Relaxed surfaces of Ga2Ge2S5 (Pna21)

Miller indices refer to the conventional cell with roughly a = 12.2 Å, b = 6.2 Å, c = 10.8 Å. A slab's termination, or an adsorbate's site, needn't be the most stable one. Unless it was free, the lattice is the bulk crystal's, which may come from another functional.

A (100) slab (8 Ga, 8 Ge and 20 S atoms), relaxed in r2SCAN with the first 12 atoms held:
36
Lattice="6.238 0 0 0 10.7926 0 0 0 27.0112" pbc="T T F"
Ga 4.206 5.411 11.302
S 3.046 3.408 11.353
S 1.022 7.958 12.91
Ge 5.961 0.456 13.085
Ge 3.387 8.471 13.252
S 2.112 0.742 13.526
S 4.126 6.138 13.486
Ge 2.851 3.074 13.759
Ge 0.277 5.852 13.926
S 5.216 2.562 14.102
Ga 2.032 0.014 15.709
S 3.192 8.804 15.658
S 1.218 0.76 7.394
Ge 3.587 0.219 7.541
S 4.372 2.518 7.991
Ge 0.516 2.821 8.489
S 0.022 8.549 9.364
Ga 1.043 10.472 9.464
S 3.224 6.851 9.941
S 3.304 10.525 9.975
Ga 4.144 1.84 10.178
S 0.148 1.523 10.647
Ga 1.143 7.116 10.705
S 0.174 5.066 11.119
S 6.064 10.463 15.893
Ga 5.095 1.719 16.306
S 6.09 6.92 16.364
Ga 2.094 7.236 16.833
S 2.934 5.129 17.036
S 3.015 1.455 17.07
Ga 5.195 5.075 17.547
S 6.216 3.153 17.647
Ge 5.722 8.217 18.522
S 1.866 7.914 19.021
Ge 2.651 5.615 19.47
S 5.02 6.156 19.617

A (100) slab (8 Ga, 8 Ge and 20 S atoms), relaxed in r2SCAN:
36
Lattice="6.238 0 0 0 10.7926 0 0 0 26.2108" pbc="T T F"
S 4.037 5.925 6.707
Ge 6.155 5.301 7.268
S 5.236 3.058 7.85
Ge 3.068 4.173 7.795
S 3.281 8.739 9.03
S 0.014 6.746 9.432
S 0.042 10.608 9.458
Ga 2.2 10.526 9.638
Ga 5.438 1.861 9.767
Ga 2.162 7.141 10.131
S 3.14 5.065 10.218
S 3.239 1.535 10.559
Ga 5.272 5.342 10.905
S 0.193 3.371 11.176
S 2.038 7.868 12.359
Ge 5.917 8.412 12.649
Ge 3.496 0.44 12.77
S 1.078 0.734 13.146
S 5.16 6.13 13.065
Ge 2.742 5.837 13.44
Ge 0.321 3.016 13.562
S 4.2 2.471 13.851
S 6.045 8.767 15.035
Ga 0.966 10.738 15.306
S 2.999 6.931 15.652
S 3.098 10.461 15.993
Ga 4.076 1.745 16.079
Ga 0.8 7.258 16.443
Ga 4.038 5.13 16.572
S 6.224 1.35 16.778
S 6.196 5.212 16.753
S 2.957 3.342 17.18
S 1.002 8.455 18.361
Ge 3.17 9.569 18.416
Ge 0.083 10.698 18.943
S 2.201 0.529 19.504

A (010) slab (16 Ga, 16 Ge and 40 S atoms), relaxed in r2SCAN with the first 28 atoms held:
72
Lattice="10.7926 0 0 0 12.2308 0 0 0 25.4703" pbc="T T F"
Ge 0.456 5.695 10.899
Ge 8.471 11.977 10.907
S 8.804 2.153 11.102
S 6.985 8.713 11.14
S 10.519 8.93 11.094
S 1.588 3.518 11.211
S 3.408 10.078 11.249
S 5.123 3.301 11.257
Ge 3.074 0.254 11.444
Ge 5.852 6.536 11.453
S 0.742 0.02 12.183
Ga 7.157 3.356 12.172
S 7.958 5.519 12.197
Ga 0.014 2.203 12.262
Ga 0.014 8.319 13.208
S 0.742 6.135 13.288
Ga 7.157 9.471 13.299
S 7.958 11.635 13.273
Ge 5.852 0.42 14.018
Ge 3.074 6.369 14.026
S 3.408 3.963 14.222
S 5.123 9.416 14.213
S 6.985 2.598 14.33
S 1.588 9.633 14.259
S 10.519 2.814 14.376
S 8.804 8.268 14.368
Ge 8.471 5.862 14.563
Ge 0.456 11.811 14.572
S 8.581 7.882 6.841
S 0.62 5.838 7.512
Ga 10.652 7.891 7.547
Ga 7.529 9.66 7.545
S 8.37 11.696 7.485
Ge 6.23 0.46 7.879
Ge 2.909 6.307 7.91
S 5.349 9.543 7.929
S 10.669 2.142 8.015
S 7.096 2.767 7.982
S 3.45 3.912 7.986
S 1.263 9.558 8.02
Ge 9.054 3.637 8.977
Ge 0.063 12.064 8.968
S 2.496 0.481 9.127
Ga 1.867 2.678 9.075
Ga 5.5 4.024 9.176
S 6.292 6.098 9.209
Ga 5.422 10.068 10.105
Ga 1.783 8.851 10.155
S 6.17 0.024 10.295
S 2.602 6.704 10.322
S 2.602 0.589 15.148
S 6.17 6.139 15.175
Ga 1.783 2.736 15.316
Ga 5.422 3.953 15.365
S 2.496 6.597 16.344
Ga 5.5 10.14 16.295
S 6.292 12.214 16.261
Ga 1.867 8.794 16.395
Ge 0.063 5.949 16.503
Ge 9.054 9.753 16.494
S 1.263 3.443 17.45
S 5.349 3.428 17.541
S 10.669 8.258 17.455
S 7.096 8.883 17.488
S 3.45 10.028 17.484
Ge 2.909 0.191 17.561
Ge 6.23 6.575 17.592
Ga 10.652 1.776 17.923
Ga 7.529 3.545 17.926
S 8.37 5.581 17.986
S 0.62 11.954 17.958
S 8.581 1.767 18.629

A (001) slab (8 Ga, 8 Ge and 20 S atoms), relaxed in r2SCAN with the first 14 atoms held:
36
Lattice="6.238 0 0 0 12.2308 0 0 0 23.0175" pbc="T T F"
S 2.097 0.596 9.805
S 1.022 6.711 9.805
Ge 5.97 0.254 10.317
Ge 3.387 6.369 10.317
S 3.192 3.963 10.651
S 6.165 10.078 10.651
S 6.157 3.301 12.366
S 3.2 9.416 12.366
Ga 2.032 3.912 12.654
Ga 1.087 10.027 12.654
Ge 3.396 0.42 13.095
Ge 5.961 6.536 13.095
S 2.112 6.095 13.381
S 1.007 12.211 13.381
S 2.909 2.914 7.002
S 0.21 9.029 7.002
Ga 4.859 2.29 7.737
Ge 0.348 5.805 7.654
Ga 4.498 8.405 7.737
Ge 2.771 11.92 7.654
S 5.199 0.118 7.801
S 4.158 6.234 7.801
S 6.159 3.665 8.876
S 3.198 9.78 8.876
Ga 2.033 2.788 9.115
Ga 1.087 8.904 9.115
S 3.116 2.599 14.175
S 0.003 8.714 14.175
Ga 5.308 3.319 14.482
Ga 4.049 9.434 14.482
S 5.29 5.549 15.134
S 4.067 11.664 15.134
Ge 2.963 6.06 15.771
Ge 0.156 12.175 15.771
S 6.236 2.176 16.131
S 3.121 8.291 16.131

A (101) slab (16 Ga, 16 Ge and 40 S atoms), relaxed in r2SCAN with the first 43 atoms held:
72
Lattice="6.238 0 0 0 16.3117 0 0 0 32.1982" pbc="T T F"
S 2.112 3.031 11.522
S 5.231 11.217 11.495
Ge 2.842 10.698 11.572
S 3.046 6.424 12.083
Ga 2.032 0.913 12.421
S 2.097 12.853 12.479
S 6.157 0.264 12.61
S 0.081 8.055 12.932
Ge 5.97 12.936 13.09
S 5.216 3.804 13.268
Ge 2.851 4.399 13.426
Ga 4.206 7.788 13.552
S 3.155 9.815 13.862
Ga 5.242 1.651 14.099
S 3.084 0.969 14.471
Ga 0.996 9.36 14.493
S 6.165 11.352 14.932
Ge 3.396 14.898 15.062
S 4.126 6.632 15.542
Ge 0.277 6.112 15.619
S 1.007 14.758 15.568
S 0.073 1.839 16.13
S 1.022 8.268 16.525
Ga 1.087 12.639 16.467
S 3.2 11.991 16.656
S 3.038 3.47 16.978
Ge 3.387 8.35 17.136
S 4.141 15.53 17.314
Ge 0.268 16.125 17.472
Ga 5.151 3.202 17.598
S 6.203 5.229 17.908
Ga 4.115 13.377 18.145
Ga 2.123 4.775 18.539
S 0.036 12.695 18.517
S 3.192 6.767 18.978
Ge 5.961 10.313 19.109
S 5.231 2.046 19.588
S 2.112 10.172 19.614
Ge 2.842 1.527 19.665
S 3.046 13.565 20.176
Ga 2.032 8.054 20.514
S 2.097 3.682 20.571
S 6.157 7.405 20.702
Ge 3.445 7.597 7.173
S 1.004 7.853 7.39
S 6.082 11.201 7.959
S 3.214 5.323 8.36
Ga 1.181 6.165 8.733
S 2.961 12.639 9.027
S 4.112 8.521 9.295
Ge 0.256 9.62 9.443
Ga 5.143 12.602 9.496
S 6.115 14.528 9.992
Ga 4.233 6.452 10.128
S 6.234 5.456 10.415
Ga 2.03 14.111 10.444
S 3.125 16.038 10.894
Ge 5.983 2.795 11.14
Ge 5.96 3.752 21.209
S 0.08 15.083 21.318
S 5.219 10.979 21.418
Ge 2.804 11.488 21.507
Ga 4.076 14.886 21.671
Ga 4.913 8.784 21.798
S 3.107 0.609 22.119
S 2.982 8.185 22.585
Ga 0.828 0.479 22.681
S 6.116 2.379 23.1
Ge 0.333 13.667 23.347
S 4.139 13.931 23.786
Ge 3.424 16.083 24.614
S 1.079 15.568 24.676
